Relaxed structures from a DFT study of HF adsorbed on Ni/Si-terminated NiSi(111)

They can include metastable forms and reference structures, such as a clean host or a free molecule. Learned potentials proposed many of the starting structures, and made any amorphous part.

A slab (FHNi42Si48), relaxed in rev-vdW-DF2 with the first 51 atoms held:
92
Lattice="12.2077 0 0 -3.6401 9.4845 0 0 0 25" pbc="T T F"
Si 10.925 0.632 6
Si 5.643 3.794 6
Si 0.36 6.955 6
Ni 10.224 2.833 6.214
Ni 4.942 5.995 6.214
Ni -0.341 9.156 6.214
Si 5.426 0.475 6.349
Si 0.144 3.637 6.349
Si 7.069 6.798 6.349
Si 1.746 1.488 6.425
Si 8.671 4.65 6.425
Si 3.389 7.811 6.425
Ni 3.874 2.291 6.56
Ni -1.409 5.453 6.56
Ni 5.516 8.614 6.56
Si 8.455 1.331 6.774
Si 3.172 4.492 6.774
Si -2.11 7.654 6.774
Ni 6.365 2.25 7.511
Ni 1.083 5.412 7.511
Ni 8.008 8.573 7.511
Ni -0.119 1.743 7.78
Ni 6.806 4.905 7.78
Ni 1.523 8.066 7.78
Si 9.998 2.662 8.517
Si 4.716 5.824 8.517
Si -0.567 8.985 8.517
Ni 2.372 1.702 8.731
Ni 9.297 4.863 8.731
Ni 4.015 8.025 8.731
Si 6.102 0.357 8.942
Si 4.499 2.505 8.866
Si 0.82 3.518 8.942
Si -0.783 5.667 8.866
Si 7.745 6.68 8.942
Si 6.142 8.828 8.866
Ni 8.229 1.16 9.077
Ni 2.947 4.321 9.077
Ni -2.336 7.483 9.077
Si 0.603 0.2 9.291
Si 7.528 3.361 9.291
Si 2.246 6.522 9.291
Ni 10.721 1.119 10.028
Ni 5.438 4.28 10.028
Ni 0.156 7.441 10.028
Ni 4.236 0.612 10.296
Ni -1.046 3.773 10.296
Ni 5.879 6.934 10.296
Si 2.147 1.531 11.033
Si 9.072 4.692 11.033
Si 3.789 7.854 11.033
Ni 6.723 0.556 11.231
Ni 1.442 3.716 11.22
Ni 8.365 6.878 11.229
Si 8.86 1.343 11.414
Si 3.578 4.507 11.411
Si -1.705 7.665 11.416
Si 5.172 2.368 11.484
Si -0.113 5.527 11.491
Si 6.811 8.688 11.487
Ni 0.379 0.007 11.574
Ni 7.307 3.166 11.574
Ni 2.022 6.327 11.572
Si -0.317 2.227 11.796
Si 6.605 5.386 11.795
Si 1.324 8.547 11.795
Ni 9.769 3.138 12.544
Ni 4.477 6.299 12.547
Ni -0.806 9.462 12.548
Ni 3.286 2.619 12.848
Ni -2 5.776 12.86
Ni 4.927 8.94 12.859
Si 6.554 0.286 13.639
Si 1.275 3.474 13.618
Si 8.193 6.612 13.635
Ni 5.72 2.525 13.715
Ni 0.431 5.694 13.722
Ni 7.35 8.847 13.717
Si 0.917 0.009 13.931
Si 7.856 3.203 13.936
Si 2.566 6.369 13.936
Si 9.504 1.248 14.031
Ni -0.484 1.863 13.996
Si 4.209 4.401 14.034
Ni 6.421 5.024 13.986
Si -1.073 7.565 14.037
Ni 1.135 8.193 13.988
Si 4.198 0.915 14.215
Si -1.082 4.067 14.241
Si 5.836 7.228 14.234
H 1.305 1.826 15.887
F 1.991 1.796 16.544

A slab (FHNi42Si48), relaxed in rev-vdW-DF2 with the first 51 atoms held:
92
Lattice="12.2077 0 0 -3.6401 9.4845 0 0 0 25" pbc="T T F"
Si 10.925 0.632 6
Si 5.643 3.794 6
Si 0.36 6.955 6
Ni 10.224 2.833 6.214
Ni 4.942 5.995 6.214
Ni -0.341 9.156 6.214
Si 5.426 0.475 6.349
Si 0.144 3.637 6.349
Si 7.069 6.798 6.349
Si 1.746 1.488 6.425
Si 8.671 4.65 6.425
Si 3.389 7.811 6.425
Ni 3.874 2.291 6.56
Ni -1.409 5.453 6.56
Ni 5.516 8.614 6.56
Si 8.455 1.331 6.774
Si 3.172 4.492 6.774
Si -2.11 7.654 6.774
Ni 6.365 2.25 7.511
Ni 1.083 5.412 7.511
Ni 8.008 8.573 7.511
Ni -0.119 1.743 7.78
Ni 6.806 4.905 7.78
Ni 1.523 8.066 7.78
Si 9.998 2.662 8.517
Si 4.716 5.824 8.517
Si -0.567 8.985 8.517
Ni 2.372 1.702 8.731
Ni 9.297 4.863 8.731
Ni 4.015 8.025 8.731
Si 6.102 0.357 8.942
Si 4.499 2.505 8.866
Si 0.82 3.518 8.942
Si -0.783 5.667 8.866
Si 7.745 6.68 8.942
Si 6.142 8.828 8.866
Ni 8.229 1.16 9.077
Ni 2.947 4.321 9.077
Ni -2.336 7.483 9.077
Si 0.603 0.2 9.291
Si 7.528 3.361 9.291
Si 2.246 6.522 9.291
Ni 10.721 1.119 10.028
Ni 5.438 4.28 10.028
Ni 0.156 7.441 10.028
Ni 4.236 0.612 10.296
Ni -1.046 3.773 10.296
Ni 5.879 6.934 10.296
Si 2.147 1.531 11.033
Si 9.072 4.692 11.033
Si 3.789 7.854 11.033
Ni 6.725 0.555 11.22
Ni 1.44 3.716 11.229
Ni 8.365 6.879 11.23
Si 8.861 1.345 11.411
Si 3.578 4.504 11.416
Si -1.705 7.667 11.414
Si 5.17 2.365 11.491
Si -0.114 5.527 11.487
Si 6.814 8.691 11.484
Ni 0.382 0.004 11.574
Ni 7.305 3.165 11.572
Ni 2.021 6.33 11.574
Si -0.32 2.225 11.795
Si 6.607 5.385 11.795
Si 1.325 8.55 11.795
Ni 9.76 3.138 12.547
Ni 4.476 6.3 12.548
Ni -0.797 9.461 12.544
Ni 4.928 8.943 12.848
Ni 3.283 2.614 12.86
Ni -1.998 5.779 12.859
Si 6.558 0.313 13.618
Si 1.268 3.451 13.635
Si 8.197 6.609 13.639
Ni 5.713 2.533 13.722
Ni 0.426 5.686 13.717
Ni 7.363 8.849 13.715
Si 0.931 0.042 13.936
Si 7.849 3.207 13.936
Si 2.56 6.334 13.932
Si 9.491 1.24 14.034
Ni -0.504 1.863 13.986
Si 4.21 4.404 14.037
Ni 6.418 5.032 13.988
Si -1.061 7.572 14.031
Ni 1.159 8.186 13.995
Si 4.201 0.905 14.241
Si -1.089 4.067 14.234
Si 5.84 7.238 14.216
H 2.933 8.157 15.905
F 3.626 8.138 16.555

A slab (FHNi42Si48), relaxed in rev-vdW-DF2 with the first 51 atoms held:
92
Lattice="12.2077 0 0 -3.6401 9.4845 0 0 0 25" pbc="T T F"
Si 10.925 0.632 6
Si 5.643 3.794 6
Si 0.36 6.955 6
Ni 10.224 2.833 6.214
Ni 4.942 5.995 6.214
Ni -0.341 9.156 6.214
Si 5.426 0.475 6.349
Si 0.144 3.637 6.349
Si 7.069 6.798 6.349
Si 1.746 1.488 6.425
Si 8.671 4.65 6.425
Si 3.389 7.811 6.425
Ni 3.874 2.291 6.56
Ni -1.409 5.453 6.56
Ni 5.516 8.614 6.56
Si 8.455 1.331 6.774
Si 3.172 4.492 6.774
Si -2.11 7.654 6.774
Ni 6.365 2.25 7.511
Ni 1.083 5.412 7.511
Ni 8.008 8.573 7.511
Ni -0.119 1.743 7.78
Ni 6.806 4.905 7.78
Ni 1.523 8.066 7.78
Si 9.998 2.662 8.517
Si 4.716 5.824 8.517
Si -0.567 8.985 8.517
Ni 2.372 1.702 8.731
Ni 9.297 4.863 8.731
Ni 4.015 8.025 8.731
Si 6.102 0.357 8.942
Si 4.499 2.505 8.866
Si 0.82 3.518 8.942
Si -0.783 5.667 8.866
Si 7.745 6.68 8.942
Si 6.142 8.828 8.866
Ni 8.229 1.16 9.077
Ni 2.947 4.321 9.077
Ni -2.336 7.483 9.077
Si 0.603 0.2 9.291
Si 7.528 3.361 9.291
Si 2.246 6.522 9.291
Ni 10.721 1.119 10.028
Ni 5.438 4.28 10.028
Ni 0.156 7.441 10.028
Ni 4.236 0.612 10.296
Ni -1.046 3.773 10.296
Ni 5.879 6.934 10.296
Si 2.147 1.531 11.033
Si 9.072 4.692 11.033
Si 3.789 7.854 11.033
Ni 6.723 0.555 11.229
Ni 1.44 3.718 11.231
Ni 8.368 6.878 11.22
Si 8.86 1.342 11.416
Si 3.578 4.505 11.415
Si -1.704 7.668 11.411
Si 5.169 2.365 11.487
Si -0.111 5.53 11.484
Si 6.813 8.688 11.491
Ni 0.38 0.004 11.572
Ni 7.304 3.168 11.574
Ni 2.024 6.327 11.574
Si -0.318 2.224 11.795
Si 6.608 5.388 11.795
Si 1.322 8.548 11.795
Ni 9.759 3.139 12.548
Ni 4.486 6.299 12.544
Ni -0.806 9.461 12.547
Ni -1.997 5.781 12.848
Ni 3.285 2.617 12.859
Ni 4.926 8.937 12.86
Si 6.551 0.289 13.635
Si 1.272 3.447 13.639
Si 8.2 6.636 13.617
Ni 5.708 2.524 13.717
Ni 0.438 5.687 13.715
Ni 7.356 8.856 13.722
Si 0.924 0.045 13.936
Si 7.842 3.17 13.931
Si 2.574 6.364 13.936
Si 9.493 1.242 14.037
Ni -0.507 1.87 13.988
Si 4.222 4.41 14.031
Ni 6.442 5.024 13.995
Si -1.074 7.563 14.034
Ni 1.138 8.186 13.986
Si 4.194 0.905 14.234
Si -1.084 4.076 14.215
Si 5.843 7.228 14.241
H 8.229 4.986 15.895
F 8.922 4.954 16.545

A slab (FHNi42Si48), relaxed in rev-vdW-DF2 with the first 51 atoms held:
92
Lattice="12.2077 0 0 -3.6401 9.4845 0 0 0 25" pbc="T T F"
Si 10.925 0.632 6
Si 5.643 3.794 6
Si 0.36 6.955 6
Ni 10.224 2.833 6.214
Ni 4.942 5.995 6.214
Ni -0.341 9.156 6.214
Si 5.426 0.475 6.349
Si 0.144 3.637 6.349
Si 7.069 6.798 6.349
Si 1.746 1.488 6.425
Si 8.671 4.65 6.425
Si 3.389 7.811 6.425
Ni 3.874 2.291 6.56
Ni -1.409 5.453 6.56
Ni 5.516 8.614 6.56
Si 8.455 1.331 6.774
Si 3.172 4.492 6.774
Si -2.11 7.654 6.774
Ni 6.365 2.25 7.511
Ni 1.083 5.412 7.511
Ni 8.008 8.573 7.511
Ni -0.119 1.743 7.78
Ni 6.806 4.905 7.78
Ni 1.523 8.066 7.78
Si 9.998 2.662 8.517
Si 4.716 5.824 8.517
Si -0.567 8.985 8.517
Ni 2.372 1.702 8.731
Ni 9.297 4.863 8.731
Ni 4.015 8.025 8.731
Si 6.102 0.357 8.942
Si 4.499 2.505 8.866
Si 0.82 3.518 8.942
Si -0.783 5.667 8.866
Si 7.745 6.68 8.942
Si 6.142 8.828 8.866
Ni 8.229 1.16 9.077
Ni 2.947 4.321 9.077
Ni -2.336 7.483 9.077
Si 0.603 0.2 9.291
Si 7.528 3.361 9.291
Si 2.246 6.522 9.291
Ni 10.721 1.119 10.028
Ni 5.438 4.28 10.028
Ni 0.156 7.441 10.028
Ni 4.236 0.612 10.296
Ni -1.046 3.773 10.296
Ni 5.879 6.934 10.296
Si 2.147 1.531 11.033
Si 9.072 4.692 11.033
Si 3.789 7.854 11.033
Ni 6.723 0.555 11.229
Ni 1.441 3.716 11.228
Ni 8.366 6.878 11.229
Si 8.861 1.342 11.415
Si 3.577 4.505 11.41
Si -1.705 7.666 11.414
Si 5.17 2.366 11.485
Si -0.112 5.527 11.489
Si 6.813 8.689 11.489
Ni 0.381 0.003 11.572
Ni 7.306 3.165 11.572
Ni 2.024 6.327 11.573
Si -0.318 2.224 11.793
Si 6.607 5.385 11.794
Si 1.325 8.547 11.795
Ni 9.765 3.139 12.544
Ni 4.481 6.299 12.544
Ni -0.802 9.462 12.545
Ni 3.285 2.616 12.858
Ni -1.998 5.777 12.858
Ni 4.927 8.938 12.86
Si 6.556 0.293 13.638
Si 1.272 3.453 13.635
Si 8.196 6.611 13.637
Ni 5.722 2.53 13.712
Ni 0.436 5.69 13.717
Ni 7.361 8.848 13.717
Si 0.927 0.041 13.935
Si 7.857 3.206 13.928
Si 2.569 6.369 13.938
Si 9.495 1.243 14.033
Ni -0.502 1.865 13.985
Si 4.204 4.41 14.023
Ni 6.418 5.023 13.991
Si -1.07 7.567 14.032
Ni 1.14 8.192 13.987
Si 4.203 0.912 14.23
Si -1.081 4.07 14.231
Si 5.843 7.229 14.229
H 5.922 3.616 16.19
F 5.866 3.331 17.09

A slab (FHNi42Si48), relaxed in rev-vdW-DF2 with the first 51 atoms held:
92
Lattice="12.2077 0 0 -3.6401 9.4845 0 0 0 25" pbc="T T F"
Si 10.925 0.632 6
Si 5.643 3.794 6
Si 0.36 6.955 6
Ni 10.224 2.833 6.214
Ni 4.942 5.995 6.214
Ni -0.341 9.156 6.214
Si 5.426 0.475 6.349
Si 0.144 3.637 6.349
Si 7.069 6.798 6.349
Si 1.746 1.488 6.425
Si 8.671 4.65 6.425
Si 3.389 7.811 6.425
Ni 3.874 2.291 6.56
Ni -1.409 5.453 6.56
Ni 5.516 8.614 6.56
Si 8.455 1.331 6.774
Si 3.172 4.492 6.774
Si -2.11 7.654 6.774
Ni 6.365 2.25 7.511
Ni 1.083 5.412 7.511
Ni 8.008 8.573 7.511
Ni -0.119 1.743 7.78
Ni 6.806 4.905 7.78
Ni 1.523 8.066 7.78
Si 9.998 2.662 8.517
Si 4.716 5.824 8.517
Si -0.567 8.985 8.517
Ni 2.372 1.702 8.731
Ni 9.297 4.863 8.731
Ni 4.015 8.025 8.731
Si 6.102 0.357 8.942
Si 4.499 2.505 8.866
Si 0.82 3.518 8.942
Si -0.783 5.667 8.866
Si 7.745 6.68 8.942
Si 6.142 8.828 8.866
Ni 8.229 1.16 9.077
Ni 2.947 4.321 9.077
Ni -2.336 7.483 9.077
Si 0.603 0.2 9.291
Si 7.528 3.361 9.291
Si 2.246 6.522 9.291
Ni 10.721 1.119 10.028
Ni 5.438 4.28 10.028
Ni 0.156 7.441 10.028
Ni 4.236 0.612 10.296
Ni -1.046 3.773 10.296
Ni 5.879 6.934 10.296
Si 2.147 1.531 11.033
Si 9.072 4.692 11.033
Si 3.789 7.854 11.033
Ni 6.724 0.555 11.229
Ni 1.44 3.717 11.228
Ni 8.367 6.878 11.225
Si 8.86 1.343 11.416
Si 3.576 4.505 11.411
Si -1.705 7.666 11.414
Si 5.171 2.365 11.488
Si -0.112 5.527 11.489
Si 6.813 8.688 11.489
Ni 0.381 0.003 11.572
Ni 7.306 3.166 11.573
Ni 2.023 6.327 11.572
Si -0.318 2.224 11.793
Si 6.607 5.388 11.796
Si 1.324 8.547 11.794
Ni 9.762 3.139 12.547
Ni 4.48 6.3 12.54
Ni -0.803 9.46 12.545
Ni 3.285 2.614 12.857
Ni -1.998 5.777 12.857
Ni 4.928 8.937 12.86
Si 6.556 0.289 13.637
Si 1.272 3.451 13.636
Si 8.197 6.618 13.632
Ni 5.719 2.525 13.714
Ni 0.438 5.688 13.717
Ni 7.359 8.85 13.717
Si 0.926 0.039 13.936
Si 7.853 3.205 13.938
Si 2.573 6.363 13.937
Si 9.494 1.242 14.032
Ni -0.503 1.865 13.984
Si 4.212 4.403 14.022
Ni 6.422 5.027 13.992
Si -1.069 7.565 14.031
Ni 1.142 8.187 13.986
Si 4.201 0.907 14.23
Si -1.081 4.07 14.23
Si 5.841 7.228 14.233
H 5.5 5.673 16.401
F 5.077 5.578 17.242
